Relaxed crystal structures

Bi2TiO5 (Cmc21), relaxed in r2SCAN+rVV10:
{"group": "Cmc2_1", "cell": {"a": 15.834, "b": 5.541, "c": 5.481}, "sites": [["Bi", "8b", 0.1693, 0.2126, 0], ["Ti", "4a", 0, 0.3093, 0.4722], ["O", "4a", 0, 0.408, 0.7946], ["O", "8b", 0.0951, 0.1514, 0.3996], ["O", "8b", 0.2479, 0.0201, 0.7221]]}
